Relaxed structures from a DFT study of Zr on Si's site in SiC (P63mc)

They can include metastable forms and reference structures, such as a clean host or a free molecule. Learned potentials proposed many of the starting structures, and made any amorphous part.

A periodic cell (C48Si47Zr), relaxed in r2SCAN:
96
Lattice="0 0 10.0772 9.2335 5.3309 0 0 10.6619 0" pbc="T T T"
Si 3.079 5.331 0.006
Si 6.156 10.663 0.006
C 1.54 2.667 1.89
C 4.617 2.667 1.886
C 0.001 5.33 1.885
C 3.078 5.331 1.89
C 6.153 5.332 1.89
C 1.541 7.994 1.889
C 4.617 7.997 1.885
C 7.695 8 1.888
C 3.08 10.661 1.89
C 6.156 10.663 1.89
C 7.692 13.326 1.89
C 0 0 2.059
Si 3.079 1.777 2.519
Si 1.538 4.446 2.52
Si 4.612 4.441 2.52
Si 3.081 7.105 2.519
Si 6.154 7.11 2.518
Si 4.62 9.772 2.52
Si 7.693 9.778 2.52
Si 6.15 12.436 2.52
Si 9.232 12.437 2.518
Si 7.681 4.436 2.552
Si 9.232 7.12 2.551
Si 1.548 9.766 2.55
C 0 1.792 4.443
C 3.076 1.775 4.413
C 1.539 4.449 4.409
C 4.611 4.439 4.409
C 7.68 4.435 4.443
C -0.001 7.109 4.412
C 3.084 7.105 4.409
C 6.157 7.109 4.412
C 1.551 9.765 4.443
C 4.622 9.77 4.409
C 7.695 9.781 4.409
C 6.148 12.436 4.409
Si 1.543 2.678 5.038
Si 4.614 2.665 5.038
Si 0.002 5.333 5.038
Si 3.078 5.332 5.036
Si 6.143 5.329 5.037
Si 1.548 7.986 5.037
Si 4.619 7.996 5.038
Si 7.692 8.01 5.037
Si 3.09 10.658 5.037
Si 6.156 10.662 5.035
Si 7.685 13.318 5.037
Si 0 0 5.053
C 1.545 2.683 6.915
C 4.616 2.665 6.926
C 0.001 5.333 6.926
C 3.078 5.33 6.921
C 6.136 5.327 6.914
C 1.551 7.982 6.914
C 4.618 7.996 6.926
C 7.689 8.016 6.913
C 3.096 10.657 6.914
C 6.155 10.663 6.92
C 7.681 13.313 6.914
C 9.232 5.33 6.979
Si 1.585 0.914 7.532
Si 7.648 6.248 7.53
Si 0 8.831 7.53
Si 0.002 3.556 7.553
Si 3.085 3.561 7.561
Si 6.156 3.554 7.552
Si 1.544 6.211 7.561
Si 4.608 6.222 7.561
Si 3.079 8.884 7.553
Si 6.151 8.893 7.56
Si 7.692 11.542 7.561
Si 4.626 11.552 7.561
C 1.736 1.002 9.378
C 0.002 3.549 9.45
C 6.164 3.56 9.449
C 7.493 6.339 9.374
C 0.002 8.653 9.375
C 3.075 8.888 9.45
C 3.106 3.579 9.455
C 1.554 6.183 9.455
C 4.58 6.228 9.455
C 6.132 8.917 9.453
C 7.685 11.515 9.454
C 4.652 11.561 9.455
Zr 9.228 5.329 10.003
Si 1.571 2.702 10.075
Si 4.623 2.669 10.076
Si 0 5.327 10.075
Si 6.106 5.34 10.074
Si 1.558 7.949 10.073
Si 4.613 8 10.074
Si 7.663 8.039 10.073
Si 3.127 10.671 10.074
Si 7.677 13.28 10.075

A periodic cell (C48Si47Zr, charge -2), relaxed in r2SCAN:
96
Lattice="0 0 10.0772 9.2335 5.3309 0 0 10.6619 0" pbc="T T T"
C 1.546 2.671 1.886
C 0.004 5.332 1.881
C 3.081 5.331 1.885
C 6.152 5.335 1.888
C 1.548 7.994 1.887
C 4.62 7.998 1.88
C 7.697 8.004 1.887
C 3.087 10.664 1.887
C 6.158 10.663 1.885
C 4.622 13.329 1.879
C 7.697 13.321 1.888
C 0.009 0.004 2.004
Si 0.007 1.766 2.532
Si 3.076 1.775 2.516
Si 1.541 4.443 2.516
Si 4.613 4.442 2.518
Si 7.701 4.445 2.523
Si 0.001 7.106 2.517
Si 3.084 7.104 2.518
Si 6.155 7.108 2.517
Si 1.533 9.783 2.533
Si 4.619 9.773 2.516
Si 7.694 9.78 2.518
Si 6.154 12.435 2.517
C 3.062 1.768 4.407
C 1.527 4.443 4.406
C 4.6 4.428 4.403
C 7.668 4.428 4.428
C 3.077 7.101 4.403
C 6.149 7.102 4.406
C 9.215 7.113 4.435
C 1.533 9.756 4.435
C 4.61 9.763 4.406
C 7.688 9.777 4.402
C 6.135 12.432 4.403
C 9.225 12.436 4.406
Si 1.529 2.665 5.036
Si 4.601 2.657 5.037
Si 3.074 5.327 5.035
Si 6.134 5.324 5.032
Si 1.54 7.981 5.031
Si 4.615 7.986 5.04
Si 7.681 8.005 5.031
Si 3.072 10.654 5.036
Si 6.15 10.659 5.035
Si 9.224 10.665 5.04
Si 7.678 13.312 5.032
Si 9.225 5.326 5.069
C 1.538 2.686 6.91
C 4.614 2.664 6.922
C 3.076 5.327 6.914
C 6.131 5.327 6.904
C 1.553 7.97 6.904
C 4.611 7.994 6.925
C 7.679 8.022 6.903
C 3.095 10.651 6.911
C 6.151 10.662 6.914
C 9.229 10.658 6.925
C 7.678 13.308 6.905
C 9.228 5.328 7.003
Si 1.594 0.921 7.537
Si 1.547 6.202 7.55
Si 4.606 6.219 7.546
Si 7.635 6.254 7.529
Si 0 8.816 7.528
Si 6.144 8.899 7.549
Si 7.688 11.541 7.547
Si 0 3.551 7.551
Si 3.085 3.564 7.553
Si 6.166 3.559 7.551
Si 3.077 8.885 7.551
Si 4.629 11.551 7.554
C 0.016 3.551 9.449
C 3.126 3.589 9.447
C 6.188 3.572 9.444
C 1.572 6.176 9.447
C 4.588 6.236 9.449
C 7.458 6.389 9.355
C 0.03 8.599 9.356
C 3.085 8.899 9.449
C 6.136 8.934 9.447
C 7.697 11.517 9.449
C 4.673 11.573 9.447
C 1.768 11.681 9.379
Zr 9.182 5.305 9.873
Si 1.59 2.696 10.074
Si 4.64 2.678 10.068
Si 0.015 5.326 10.068
Si 3.092 5.332 10.075
Si 6.12 5.354 10.073
Si 1.574 7.942 10.071
Si 4.62 8.011 10.067
Si 7.666 8.053 10.071
Si 3.132 10.69 10.074
Si 6.164 10.673 10.075
Si 7.699 13.286 10.073

A periodic cell (C48Si47Zr, charge -1, atomic moments summing to 0.3 μB), relaxed in r2SCAN:
96
Lattice="0 0 10.0772 9.2335 5.3309 0 0 10.6619 0" pbc="T T T"
Si 3.085 5.331 0.006
Si 6.148 5.324 0.006
Si 6.159 10.668 0.006
Si 7.684 13.325 0.007
C 1.544 2.673 1.892
C 4.619 2.667 1.885
C 0.003 5.331 1.886
C 3.078 5.332 1.89
C 6.144 5.338 1.898
C 1.541 7.998 1.888
C 4.619 8 1.886
C 7.696 7.998 1.888
C 3.086 10.663 1.892
C 6.157 10.662 1.89
C 7.696 13.314 1.898
C 0.025 0.014 2.096
Si 3.077 1.778 2.518
Si 1.54 4.446 2.511
Si 4.611 4.447 2.518
Si 7.696 4.443 2.5
Si 3.084 7.104 2.513
Si 6.149 7.105 2.519
Si 4.62 9.773 2.511
Si 7.693 9.781 2.514
Si 6.157 12.433 2.517
Si 9.227 12.436 2.519
Si 0.007 1.786 2.557
Si 1.55 9.775 2.559
C 3.069 1.772 4.414
C 1.535 4.449 4.409
C 4.604 4.434 4.409
C 7.675 4.432 4.426
C -0.001 7.11 4.414
C 3.084 7.102 4.407
C 6.156 7.106 4.414
C 9.229 7.129 4.449
C 4.62 9.768 4.409
C 7.692 9.782 4.407
C 6.142 12.433 4.409
C 1.554 9.76 4.45
Si 1.538 2.678 5.041
Si 4.609 2.661 5.036
Si 3.077 5.328 5.034
Si 6.145 5.321 5.03
Si 9.227 5.327 5.046
Si 1.55 7.985 5.038
Si 4.62 7.993 5.038
Si 7.69 8.012 5.038
Si 3.088 10.655 5.042
Si 6.153 10.663 5.034
Si 9.232 10.667 5.037
Si 7.681 13.323 5.03
C 1.544 2.683 6.917
C 4.614 2.664 6.922
C 0 5.335 6.926
C 3.079 5.33 6.921
C 6.137 5.326 6.906
C 1.556 7.98 6.91
C 4.62 7.995 6.927
C 7.689 8.02 6.91
C 3.095 10.658 6.917
C 6.156 10.664 6.921
C 7.681 13.313 6.906
C 9.231 5.33 6.974
Si 6.152 3.552 7.549
Si 7.644 6.251 7.53
Si 0.002 8.825 7.53
Si 1.584 0.915 7.551
Si 3.084 3.559 7.564
Si 1.545 6.211 7.563
Si 4.612 6.219 7.569
Si 3.08 8.883 7.555
Si 6.152 8.895 7.563
Si 9.232 8.888 7.554
Si 7.692 11.547 7.569
Si 4.625 11.553 7.564
C 1.737 1.003 9.384
C 6.149 3.55 9.435
C -0.001 3.554 9.449
C 7.483 6.354 9.356
C 0.012 8.634 9.357
C 3.078 8.885 9.449
C 3.1 3.581 9.457
C 1.558 6.182 9.454
C 4.592 6.222 9.462
C 6.133 8.921 9.455
C 7.685 11.528 9.462
C 4.651 11.556 9.457
Zr 9.195 5.309 10.033
Si 1.568 2.697 10.075
Si 4.62 2.668 10.071
Si 1.557 7.946 10.067
Si 4.614 7.997 10.076
Si 7.661 8.036 10.067
Si 3.121 10.672 10.074
Si 9.232 10.66 10.075

A periodic cell (C48Si47Zr), relaxed in r2SCAN:
96
Lattice="0 0 10.0772 9.2335 5.3309 0 0 10.6619 0" pbc="T T T"
Si 4.626 2.672 -0.001
Si 0 5.328 0.001
Si 6.159 5.332 0.002
Si 1.538 7.984 -0.001
Si 4.606 8.003 0
Si 3.076 10.662 0.002
Si 6.144 10.668 0
Si 7.695 13.315 -0.001
C 1.711 2.764 1.819
C 7.511 8.104 1.816
C 0.002 10.452 1.817
C -0.001 5.324 1.89
C 6.164 5.336 1.893
C 3.103 5.351 1.886
C 1.548 7.96 1.886
C 4.58 8.004 1.887
C 3.072 10.664 1.89
C 6.129 10.689 1.887
C 4.647 13.339 1.886
C 7.684 13.291 1.887
Si 4.622 4.446 2.518
Si 1.57 4.471 2.513
Si 3.076 7.105 2.518
Si 6.107 7.122 2.514
Zr 9.225 7.104 2.511
Si 1.55 9.724 2.513
Si 4.608 9.775 2.516
Si 7.658 9.809 2.513
Si 6.153 12.439 2.518
Si 9.231 12.43 2.517
Si 3.119 12.451 2.513
Si 7.683 15.056 2.514
C 3.08 1.78 4.413
C 1.543 4.442 4.413
C 4.619 4.444 4.412
C 3.077 7.106 4.409
C 6.152 7.112 4.415
C 1.537 9.768 4.413
C 4.615 9.773 4.411
C 7.689 9.775 4.413
C 6.154 12.439 4.41
C 9.232 12.437 4.411
C 7.696 15.099 4.415
C 9.232 7.107 4.611
Si 4.622 2.668 5.037
Si 0.001 5.33 5.034
Si 3.083 5.334 5.037
Si 6.157 5.331 5.035
Si 1.54 7.989 5.036
Si 4.611 7.998 5.037
Si 3.077 10.662 5.034
Si 6.151 10.666 5.036
Si 7.693 13.321 5.037
Si 1.558 2.676 5.078
Si 7.676 8.009 5.079
Si 0.001 10.639 5.079
C 0 5.33 6.923
C 3.084 5.337 6.92
C 6.158 5.332 6.924
C 1.541 7.988 6.92
C 4.61 7.999 6.921
C 3.077 10.661 6.923
C 6.149 10.668 6.92
C 4.624 13.329 6.921
C 7.692 13.319 6.921
C 1.558 2.675 6.958
C 7.677 8.008 6.959
C 0.001 10.639 6.959
Si 0.002 3.557 7.562
Si 3.099 3.566 7.556
Si 1.542 6.214 7.556
Si 4.621 6.224 7.556
Si 7.694 6.218 7.563
Si 0.001 8.86 7.556
Si 3.073 8.884 7.556
Si 6.136 8.897 7.556
Si 1.544 11.548 7.562
Si 7.693 11.546 7.556
Si 4.614 11.555 7.556
Si 6.162 14.216 7.556
C 3.107 3.57 9.432
C 0.001 8.851 9.431
C 6.127 8.902 9.431
C 1.54 0.889 9.456
C 0.002 3.554 9.456
C 1.544 6.211 9.451
C 4.624 6.227 9.451
C 7.698 6.221 9.457
C 3.069 8.886 9.45
C 7.692 11.542 9.45
C 4.612 11.558 9.451
C 6.165 14.218 9.451
Si 1.571 2.683 10.045
Si 7.662 8.017 10.043
Si 0.001 10.623 10.044
Si 3.089 5.335 10.076

A periodic cell (C48Si47Zr, charge -2), relaxed in r2SCAN:
96
Lattice="0 0 10.0772 9.2335 5.3309 0 0 10.6619 0" pbc="T T T"
C 1.748 2.777 1.798
C 7.523 8.071 1.808
C 9.219 15.797 1.81
C 6.162 5.327 1.885
C 3.109 5.355 1.884
C 1.546 7.954 1.882
C 4.581 8.004 1.884
C 9.232 10.644 1.886
C 3.067 10.658 1.887
C 6.129 10.679 1.883
C 4.66 13.33 1.882
C 7.69 13.281 1.884
Si 4.628 4.441 2.51
Si 1.577 4.47 2.503
Si 3.078 7.108 2.514
Si 6.119 7.115 2.497
Si 1.53 9.725 2.507
Si 4.602 9.77 2.514
Si 7.655 9.778 2.506
Si 3.128 12.448 2.502
Si 6.16 12.43 2.515
Si 9.23 12.418 2.515
Si 7.689 15.058 2.498
Zr 0.056 1.802 2.59
C 1.541 4.429 4.408
C 4.622 4.438 4.404
C 0.002 7.095 4.409
C 3.082 7.097 4.405
C 6.155 7.106 4.405
C 1.533 9.758 4.411
C 4.611 9.768 4.406
C 7.684 9.765 4.41
C 3.073 12.434 4.408
C 6.154 12.434 4.405
C 7.699 15.093 4.406
C 9.218 7.092 4.687
Si 3.084 5.324 5.032
Si 6.165 5.329 5.031
Si 1.544 7.979 5.029
Si 4.616 7.989 5.029
Si 9.23 10.648 5.029
Si 3.072 10.654 5.031
Si 6.148 10.66 5.03
Si 4.62 13.323 5.03
Si 7.693 13.317 5.027
Si 1.549 2.663 5.093
Si 7.677 7.989 5.092
Si 9.224 15.97 5.093
C 3.078 5.324 6.916
C 6.148 5.32 6.918
C 1.534 7.974 6.914
C 4.604 7.99 6.916
C 9.225 10.648 6.918
C 3.066 10.652 6.92
C 6.139 10.66 6.915
C 4.616 13.321 6.915
C 7.688 13.309 6.914
C 1.554 2.667 6.969
C 7.662 8.005 6.967
C 9.23 15.949 6.968
Si 1.537 6.204 7.546
Si 4.62 6.217 7.545
Si 3.067 8.877 7.546
Si 4.608 11.547 7.545
Si 7.689 11.535 7.547
Si 6.16 14.208 7.544
Si 3.097 3.558 7.553
Si 7.69 6.21 7.551
Si 0.003 8.846 7.56
Si 6.131 8.896 7.559
Si 9.225 8.881 7.563
Si 1.536 11.535 7.564
C 3.114 3.569 9.426
C 1.548 6.204 9.445
C 4.628 6.226 9.444
C 7.694 6.212 9.445
C 0.008 8.843 9.432
C 3.072 8.884 9.443
C 6.13 8.903 9.432
C 7.696 11.536 9.444
C 4.612 11.555 9.444
C 6.171 14.211 9.443
C 0.003 3.546 9.455
C 1.539 11.545 9.456
Si 1.576 2.679 10.044
Si 0 5.318 10.074
Si 3.095 5.333 10.072
Si 6.162 5.327 10.074
Si 1.54 7.978 10.072
Si 4.61 8.001 10.075
Si 7.661 7.996 10.056
Si 3.072 10.659 10.075
Si 6.145 10.663 10.073
Si 4.63 13.331 10.072
Si 7.699 13.31 10.074
Si 9.222 15.954 10.058

A periodic cell (C48Si47Zr, charge -1, atomic moments summing to 0.3 μB), relaxed in r2SCAN:
96
Lattice="0 0 10.0772 9.2335 5.3309 0 0 10.6619 0" pbc="T T T"
Si 6.161 5.334 0.001
Si 3.07 10.665 0.001
Si 9.232 10.654 0.002
Si 7.697 13.312 -0.001
C 1.736 2.779 1.805
C 7.514 8.094 1.814
C 9.229 15.788 1.814
C 6.166 5.336 1.89
C 3.109 5.358 1.886
C 1.547 7.957 1.885
C 4.579 8.009 1.886
C 9.231 10.649 1.892
C 3.067 10.666 1.89
C 6.125 10.689 1.885
C 4.656 13.34 1.886
C 7.688 13.287 1.887
Si 4.628 4.449 2.516
Si 1.578 4.474 2.508
Si 3.078 7.11 2.517
Si 6.112 7.126 2.505
Si 1.539 9.724 2.511
Si 4.602 9.777 2.518
Si 7.651 9.797 2.511
Si 6.157 12.437 2.517
Si 9.231 12.424 2.517
Si 3.125 12.457 2.507
Si 7.69 15.058 2.506
Zr 0.029 1.794 2.559
C 3.077 1.782 4.412
C 1.541 4.439 4.413
C 4.621 4.445 4.41
C 3.078 7.106 4.408
C 6.152 7.113 4.411
C 1.533 9.766 4.414
C 4.611 9.776 4.411
C 7.684 9.771 4.414
C 6.154 12.44 4.408
C 9.232 12.432 4.411
C 7.698 15.097 4.411
C 9.222 7.102 4.665
Si 4.622 2.67 5.035
Si 3.083 5.333 5.035
Si 6.163 5.335 5.035
Si 1.54 7.987 5.034
Si 4.612 7.997 5.033
Si 3.072 10.664 5.033
Si 6.148 10.667 5.034
Si 9.231 10.655 5.035
Si 7.693 13.321 5.034
Si 1.551 2.672 5.087
Si 7.676 7.999 5.091
Si 9.226 15.975 5.09
C 4.621 2.667 6.919
C 3.082 5.334 6.919
C 6.154 5.33 6.922
C 1.539 7.984 6.918
C 4.607 7.998 6.919
C 3.071 10.661 6.922
C 6.144 10.667 6.918
C 9.229 10.656 6.923
C 7.691 13.318 6.919
C 1.556 2.675 6.965
C 7.668 8.01 6.968
C -0.001 10.631 6.967
Si 3.098 3.566 7.554
Si 1.54 6.212 7.551
Si 4.621 6.224 7.551
Si 7.693 6.217 7.56
Si 0.003 8.856 7.56
Si 3.07 8.885 7.552
Si 6.133 8.901 7.56
Si 9.229 8.887 7.567
Si 1.539 11.545 7.566
Si 7.691 11.543 7.552
Si 4.611 11.555 7.551
Si 6.162 14.216 7.552
C 3.112 3.574 9.428
C 1.544 6.207 9.448
C 4.625 6.229 9.448
C 0.003 8.847 9.432
C 3.068 8.888 9.447
C 6.125 8.905 9.432
C 7.693 11.539 9.448
C 4.609 11.56 9.448
C 6.169 14.218 9.449
C 1.536 0.89 9.458
C 0 3.55 9.46
C 7.696 6.22 9.454
Si 1.577 2.687 10.045
Si 4.629 2.674 10.075
Si 3.092 5.337 10.075
Si 1.538 7.981 10.075
Si 4.605 8.004 10.076
Si 7.657 8.01 10.055
Si 6.142 10.668 10.075
Si 9.228 15.953 10.054

A periodic cell (C92Si91Zr), relaxed in r2SCAN:
184
Lattice="1.5389 7.9964 10.0772 10.7724 7.9964 0 -9.2335 10.6619 0" pbc="T T T"
Si -0.001 5.332 0.003
Si 6.154 5.333 -0.001
Si -3.088 5.353 0.002
Si 3.088 5.352 0.004
Si -4.621 7.999 0
Si -1.541 7.996 0.002
Si 1.53 7.996 0.003
Si 4.596 8.001 0.004
Si -3.057 10.654 0.003
Si 0.005 10.657 0.004
Si 3.078 10.658 0.001
Si 6.152 10.664 -0.001
Si -4.608 13.332 0
Si -1.549 13.305 0.002
Si 4.629 13.309 0.003
C 1.541 2.666 1.888
C 0 5.331 1.892
C 3.079 5.336 1.893
C -4.618 7.997 1.889
C -1.538 7.995 1.892
C 1.536 7.995 1.893
C 4.611 7.997 1.892
C 7.692 7.996 1.887
C -6.152 10.662 1.89
C -3.074 10.659 1.89
C 0.002 10.659 1.894
C 3.078 10.66 1.891
C 6.157 10.662 1.888
C 9.231 10.664 1.888
C -4.616 13.327 1.889
C -1.542 13.322 1.889
C 1.539 13.325 1.886
C 4.62 13.323 1.89
C 7.692 13.332 1.889
C -3.079 15.993 1.886
C -0.001 15.988 1.889
C 3.079 15.988 1.889
C 1.539 18.657 2.069
Si -1.543 4.445 2.52
Si 1.541 4.443 2.521
Si -3.08 7.109 2.521
Si 0.001 7.108 2.526
Si 3.074 7.11 2.528
Si 6.153 7.107 2.518
Si -4.613 9.773 2.523
Si -1.539 9.773 2.522
Si 1.54 9.77 2.525
Si 4.619 9.775 2.519
Si 7.693 9.773 2.523
Si -6.154 12.439 2.523
Si -3.078 12.436 2.522
Si 0 12.439 2.518
Si 3.079 12.439 2.517
Si 6.157 12.438 2.522
Si -4.615 15.103 2.519
Si -1.542 15.1 2.519
Si 1.538 15.101 2.521
Si 4.619 15.1 2.521
Si 10.772 9.787 2.554
Si -0.012 17.761 2.553
Si 3.091 17.761 2.554
C 1.54 4.442 4.413
C 0.001 7.108 4.424
C 3.074 7.11 4.425
C -4.614 9.774 4.416
C -1.538 9.774 4.414
C 1.54 9.771 4.423
C 4.618 9.775 4.411
C 7.695 9.77 4.418
C -6.159 12.437 4.419
C -3.079 12.436 4.416
C -0.001 12.443 4.41
C 3.076 12.443 4.409
C 6.155 12.437 4.416
C 9.227 12.438 4.411
C -4.615 15.101 4.41
C -1.541 15.102 4.413
C 1.538 15.106 4.417
C 4.617 15.102 4.415
C 7.69 15.105 4.412
C -3.079 17.768 4.409
C -0.015 17.759 4.441
C 3.094 17.759 4.442
C 1.538 20.452 4.442
Si -0.006 5.325 5.03
Si -1.546 7.995 5.031
Si 4.622 7.996 5.03
Si -3.076 10.661 5.041
Si -0.001 10.669 5.03
Si 3.08 10.669 5.03
Si 6.156 10.661 5.041
Si 9.229 10.665 5.049
Si -4.617 13.325 5.039
Si -1.541 13.328 5.037
Si 1.538 13.329 5.037
Si 4.616 13.327 5.037
Si 7.691 13.328 5.038
Si -6.151 15.988 5.031
Si -3.078 15.992 5.035
Si -0.005 15.988 5.049
Si 3.08 15.987 5.05
Si 6.153 15.993 5.038
Si -1.544 18.655 5.048
Si 1.54 18.656 5.036
Si 1.538 7.996 5.064
Si 4.622 18.656 5.051
Si 3.079 21.328 5.053
C -3.076 10.661 6.93
C -0.004 10.68 6.909
C 3.083 10.681 6.909
C 6.156 10.662 6.931
C -4.611 13.323 6.927
C -1.539 13.334 6.925
C 1.538 13.329 6.927
C 4.617 13.335 6.925
C 7.691 13.328 6.927
C 10.759 13.313 6.909
C -6.141 15.978 6.91
C -3.077 15.993 6.924
C -0.001 15.99 6.934
C 3.076 15.989 6.935
C 6.148 15.993 6.925
C 9.215 15.988 6.909
C -4.598 18.654 6.908
C -1.537 18.655 6.932
C 1.54 18.655 6.929
C 4.62 18.657 6.936
C -0.008 21.319 6.933
C 3.08 21.323 6.939
C 1.539 7.996 6.988
Si -0.053 8.915 7.532
Si 3.131 8.915 7.53
Si 1.539 11.553 7.549
Si 9.232 14.215 7.55
Si -7.694 16.82 7.532
Si -4.615 16.882 7.549
Si -1.544 11.562 7.559
Si 4.622 11.563 7.559
Si 7.693 11.551 7.563
Si -3.078 14.219 7.559
Si 0 14.217 7.562
Si 3.076 14.216 7.563
Si 6.154 14.22 7.56
Si -1.539 16.879 7.562
Si 1.538 16.878 7.563
Si 4.611 16.88 7.564
Si 7.682 16.88 7.56
Si -3.066 19.546 7.562
Si 0.002 19.541 7.562
Si 3.079 19.542 7.563
Si 6.157 19.544 7.564
Si 1.531 22.202 7.562
Si 4.625 22.202 7.563
C 3.287 9.007 9.372
C 1.539 11.549 9.448
C 9.237 14.216 9.447
C -4.621 16.887 9.448
C 10.564 17.002 9.372
C 3.077 24.638 9.374
C -1.563 11.594 9.453
C 4.643 11.593 9.455
C -3.084 14.226 9.453
C 0 14.217 9.457
C 3.077 14.217 9.458
C 6.159 14.229 9.454
C -1.542 16.876 9.457
C 1.534 16.88 9.458
C 4.601 16.879 9.458
C 7.65 16.884 9.455
C -3.028 19.548 9.457
C 0.009 19.532 9.456
C 3.08 19.537 9.456
C 6.158 19.538 9.456
C -1.535 22.214 9.455
C 1.517 22.169 9.456
C 4.64 22.169 9.456
Zr 1.541 7.998 10.005
Si -0.038 10.707 10.071
Si 3.116 10.708 10.072
Si 9.178 16.002 10.071
Si -4.559 18.67 10.073
Si 3.078 21.312 10.075
Si 1.52 23.933 10.072
Si 4.635 23.935 10.073

A periodic cell (C48Si47Zr), relaxed in HSE06:
96
Lattice="0 0 10.0772 9.2335 5.3309 0 0 10.6619 0" pbc="T T T"
Si 3.078 5.332 0.004
Si 6.157 10.662 0.004
C 1.537 2.668 1.889
C -0.001 5.333 1.885
C 3.078 5.331 1.89
C 6.155 5.327 1.889
C 1.541 7.999 1.888
C 4.617 7.995 1.886
C 7.695 7.997 1.889
C 3.079 10.662 1.889
C 6.155 10.662 1.89
C 4.618 13.326 1.885
C 7.694 13.327 1.888
C 0 0.001 2.061
Si 3.077 1.778 2.519
Si 1.537 4.447 2.519
Si 4.612 4.439 2.518
Si 0.001 7.108 2.519
Si 3.079 7.106 2.519
Si 6.154 7.106 2.519
Si 4.619 9.77 2.519
Si 7.693 9.777 2.519
Si 6.152 12.436 2.518
Si 7.685 4.436 2.559
Si 9.232 7.119 2.559
Si 1.548 9.769 2.559
C 3.075 1.777 4.413
C 4.61 4.437 4.408
C 7.681 4.435 4.449
C 1.536 4.45 4.409
C 0.001 7.112 4.413
C 3.084 7.105 4.409
C 6.157 7.105 4.413
C 9.232 7.124 4.45
C 1.553 9.767 4.45
C 4.622 9.769 4.409
C 7.694 9.78 4.409
C 6.15 12.436 4.408
Si 1.543 2.679 5.037
Si 3.078 5.33 5.032
Si 6.142 5.326 5.038
Si 1.55 7.988 5.038
Si 4.62 7.995 5.037
Si 7.689 8.01 5.038
Si 3.093 10.66 5.038
Si 6.155 10.662 5.034
Si 9.232 10.667 5.036
Si 4.615 13.325 5.037
Si 7.686 13.317 5.038
Si 0.001 0.001 5.058
C 1.544 2.684 6.914
C 4.618 2.667 6.926
C 0 5.33 6.925
C 3.077 5.331 6.918
C 6.137 5.327 6.914
C 1.553 7.982 6.914
C 4.616 7.996 6.926
C 7.687 8.015 6.914
C 3.097 10.66 6.915
C 6.156 10.662 6.919
C 7.683 13.313 6.914
C -0.001 0 6.987
Si 1.589 0.918 7.535
Si 7.644 6.249 7.534
Si 0.002 8.827 7.533
Si 0 3.554 7.553
Si 3.085 3.562 7.557
Si 1.543 6.21 7.557
Si 4.607 6.221 7.558
Si 3.079 8.886 7.553
Si 6.149 8.894 7.558
Si 7.692 11.541 7.558
Si 4.628 11.554 7.558
Si 6.158 14.216 7.553
C 1.735 1.002 9.38
C 7.495 6.337 9.378
C 0.004 8.655 9.378
C 0.001 3.543 9.45
C 3.108 3.582 9.451
C 6.169 3.561 9.451
C 1.552 6.179 9.451
C 4.576 6.23 9.451
C 3.07 8.892 9.45
C 6.127 8.916 9.452
C 7.686 11.51 9.452
C 4.657 11.563 9.452
Zr 9.231 5.33 10.002
Si 1.577 2.704 10.072
Si 4.625 2.671 10.074
Si 0 5.321 10.074
Si 6.101 5.345 10.071
Si 1.557 7.942 10.071
Si 4.608 8.001 10.074
Si 7.656 8.039 10.072
Si 3.131 10.677 10.072
Si 7.682 13.274 10.071

A periodic cell (C48Si47Zr, charge -1, net moment 1 μB), relaxed in HSE06:
96
Lattice="0 0 10.0772 9.2335 5.3309 0 0 10.6619 0" pbc="T T T"
Si 3.083 5.33 0.005
Si 6.138 5.327 0.003
Si 6.158 10.667 0.005
Si 7.682 13.315 0.004
C 1.544 2.672 1.893
C 4.62 2.668 1.886
C 0.003 5.331 1.886
C 3.078 5.332 1.891
C 6.147 5.339 1.895
C 1.542 7.998 1.888
C 4.619 8 1.886
C 7.697 7.998 1.888
C 3.086 10.663 1.892
C 6.157 10.663 1.891
C 7.697 13.317 1.896
C 0.023 0.013 2.081
Si 3.078 1.777 2.518
Si 1.54 4.446 2.514
Si 4.614 4.447 2.518
Si 7.695 4.443 2.508
Si 3.084 7.104 2.516
Si 6.152 7.106 2.519
Si 4.62 9.774 2.514
Si 7.694 9.78 2.516
Si 6.158 12.435 2.518
Si 9.229 12.437 2.519
Si 0.008 1.786 2.558
Si 1.55 9.776 2.558
C 3.071 1.773 4.414
C 1.537 4.449 4.411
C 4.607 4.435 4.41
C 7.676 4.433 4.431
C 0 7.11 4.414
C 3.085 7.103 4.408
C 6.158 7.108 4.414
C 9.23 7.128 4.45
C 1.554 9.761 4.45
C 4.621 9.769 4.411
C 7.694 9.783 4.408
C 6.144 12.435 4.41
Si 1.54 2.677 5.041
Si 4.61 2.662 5.037
Si 0 5.336 5.038
Si 3.079 5.329 5.035
Si 6.146 5.324 5.031
Si 9.228 5.328 5.047
Si 1.55 7.985 5.038
Si 4.621 7.994 5.038
Si 7.691 8.012 5.038
Si 3.088 10.656 5.041
Si 6.155 10.664 5.034
Si 7.683 13.323 5.031
C 1.543 2.683 6.918
C 4.615 2.664 6.923
C 0 5.333 6.927
C 3.079 5.33 6.921
C 6.135 5.326 6.908
C 1.556 7.979 6.911
C 4.619 7.996 6.927
C 7.688 8.02 6.911
C 3.095 10.657 6.918
C 6.155 10.664 6.921
C 7.68 13.313 6.908
C 9.23 5.329 6.976
Si 1.582 0.913 7.546
Si 7.644 6.25 7.528
Si 0.001 8.826 7.528
Si -0.001 3.556 7.557
Si 3.084 3.559 7.564
Si 6.154 3.553 7.552
Si 1.545 6.21 7.563
Si 4.611 6.22 7.568
Si 3.079 8.883 7.557
Si 6.151 8.895 7.563
Si 7.692 11.546 7.568
Si 4.624 11.552 7.563
C 1.731 0.999 9.386
C 6.15 3.551 9.44
C 7.485 6.352 9.358
C 0.01 8.637 9.358
C 0 3.551 9.451
C 3.1 3.581 9.456
C 1.556 6.18 9.454
C 4.586 6.224 9.46
C 3.075 8.886 9.451
C 6.13 8.921 9.454
C 7.684 11.523 9.459
C 4.651 11.556 9.456
Zr 9.195 5.308 10.011
Si 1.569 2.697 10.075
Si 4.619 2.667 10.071
Si 1.557 7.944 10.067
Si 4.612 7.997 10.075
Si 7.659 8.038 10.067
Si 3.121 10.673 10.075
Si 9.231 10.658 10.075
